Relaxed structures from a DFT study of gaseous YCl2(SH); name: dichloro(sulfanyl)yttrium

They can include metastable forms and fragments. An ion may have rearranged or come apart. Learned potentials proposed many of the starting structures.

The neutral form of YCl2(SH) (2 Cl, 1 H, 1 S and 1 Y atoms, singlet), relaxed in ωB97X-D3(BJ):
5
pbc="F F F"
Y 0.431 -0.342 -0.281
Cl 1.101 -2.584 -0.962
Cl 1.767 1.66 -0.67
S -1.765 -0.028 0.917
H -1.534 1.294 0.995

The cation of YCl2(SH) (2 Cl, 1 H, 1 S and 1 Y atoms, charge +1, doublet), relaxed in ωB97X-D3(BJ):
5
pbc="F F F"
Y 1.281 -0.356 0.244
Cl -0.01 -1.733 -1.231
Cl 1.571 1.857 -0.515
S -1.251 -0.368 1.188
H -1.591 0.601 0.314

The anion of YCl2(SH) (2 Cl, 1 H, 1 S and 1 Y atoms, charge -1, doublet), relaxed in ωB97X-D3(BJ):
5
pbc="F F F"
Y 0.206 -0.307 -0.712
Cl 1.238 -2.593 -0.755
Cl 1.745 1.669 -0.573
S -1.74 -0.039 0.992
H -1.448 1.271 1.047

The neutral form of YCl(SH) (1 Cl, 1 H, 1 S and 1 Y atoms, doublet), relaxed in ωB97X-D3(BJ):
4
pbc="F F F"
Y -0.811 -0.146 -0.34
Cl -2.405 1.678 -0.259
S 1.565 -0.113 0.464
H 1.652 -1.419 0.136

The cation of YCl(SH) (1 Cl, 1 H, 1 S and 1 Y atoms, charge +1, singlet), relaxed in ωB97X-D3(BJ):
4
pbc="F F F"
Y 1.245 -0.28 -0.461
Cl -0.357 -0.842 -2.071
S 0.175 0.621 1.523
H -1.064 0.5 1.01

The anion of YCl(SH) (1 Cl, 1 H, 1 S and 1 Y atoms, charge -1, singlet), relaxed in ωB97X-D3(BJ):
4
pbc="F F F"
Y -0.688 0.026 -0.17
Cl -2.752 1.404 -0.477
S 1.807 -0.049 0.418
H 1.633 -1.381 0.228
